Relaxed structures: P4/mmm TiAlN2(001) [rock salt (100)] on Im-3m V(100)

1 cell of TiAlN2(001) on 1 of V(100), with [010] along [001]; the film is strained by +1.9% and +1.9% in the plane and −1.0% along its normal. The learned potential PET-MAD placed the film on the substrate, for up to three pairs of terminations. DFT then relaxed up to 6 Å on each side of the interface, with the rest of the substrate held and the rest of the film rigid, and the same atoms of each slab alone.

The interface (3 Al, 6 N, 3 Ti and 8 V atoms), relaxed in r2SCAN+rVV10:
20
Lattice="2.9789 0 0 0 2.9789 0 0 0 35.84" pbc="T T F"
V 1.486 1.482 6.713
V 2.978 2.973 8.049
V 1.489 1.487 9.547
V 0 2.977 11.073
V 1.49 1.488 12.527
V 0.001 2.978 14.018
V 1.492 1.489 15.541
V 0.004 0.001 16.837
Ti 1.493 1.49 18.657
N 0.004 0.001 18.895
Al 0.004 0.001 20.822
N 1.493 1.49 20.889
Ti 1.493 1.49 22.92
N 0.004 0.001 22.953
Al 0.004 0.001 24.999
N 1.493 1.49 24.999
N 0.003 0.001 27.048
Ti 1.492 1.49 27.06
Al 0.004 0.003 29.098
N 1.488 1.491 29.185

The strained slab of P4/mmm TiAlN2(001) [rock salt (100)] alone (3 Al, 6 N and 3 Ti atoms), relaxed in r2SCAN+rVV10:
12
Lattice="2.9789 0 0 0 2.9789 0 0 0 24" pbc="T T F"
Ti 1.497 1.488 6.827
N 0.008 2.978 6.803
N 1.497 1.488 8.84
Al 0.008 2.978 8.856
Ti 1.497 1.488 10.914
N 0.008 2.978 10.911
N 1.497 1.488 12.975
Al 0.008 2.978 12.975
Ti 1.497 1.489 15.036
N 0.007 2.978 15.024
Al 0.008 0.001 17.074
N 1.492 1.489 17.161

The interface (3 Al, 6 N, 3 Ti and 8 V atoms), relaxed in r2SCAN+rVV10:
20
Lattice="2.9789 0 0 0 2.9789 0 0 0 35.84" pbc="T T F"
V 1.486 1.482 6.78
V 2.978 2.973 8.116
V 1.489 1.487 9.614
V 0 2.977 11.14
V 1.487 1.49 12.59
V 2.971 0.005 14.086
V 1.475 1.497 15.639
V 2.959 0.009 16.885
Al 1.469 1.499 18.73
N 2.959 0.01 18.876
Ti 2.958 0.01 20.867
N 1.469 1.499 20.939
N 2.958 0.01 23.004
Al 1.469 1.5 22.97
Ti 2.958 0.01 25.061
N 1.469 1.499 25.061
N 2.956 0.01 27.117
Al 1.47 1.5 27.117
Ti 2.954 0.009 29.101
N 1.465 1.499 29.139

The strained slab of P4/mmm TiAlN2(001) [rock salt (100)] alone (3 Al, 6 N and 3 Ti atoms), relaxed in r2SCAN+rVV10:
12
Lattice="2.9789 0 0 0 2.9789 0 0 0 24" pbc="T T F"
N 2.955 0.011 6.81
Al 1.468 1.501 6.923
Ti 2.956 0.012 8.941
N 1.467 1.501 8.95
N 2.956 0.011 11.02
Al 1.468 1.501 11.015
Ti 2.957 0.011 13.081
N 1.468 1.5 13.081
N 2.955 0.011 15.137
Al 1.469 1.501 15.137
Ti 2.953 0.01 17.121
N 1.464 1.5 17.16
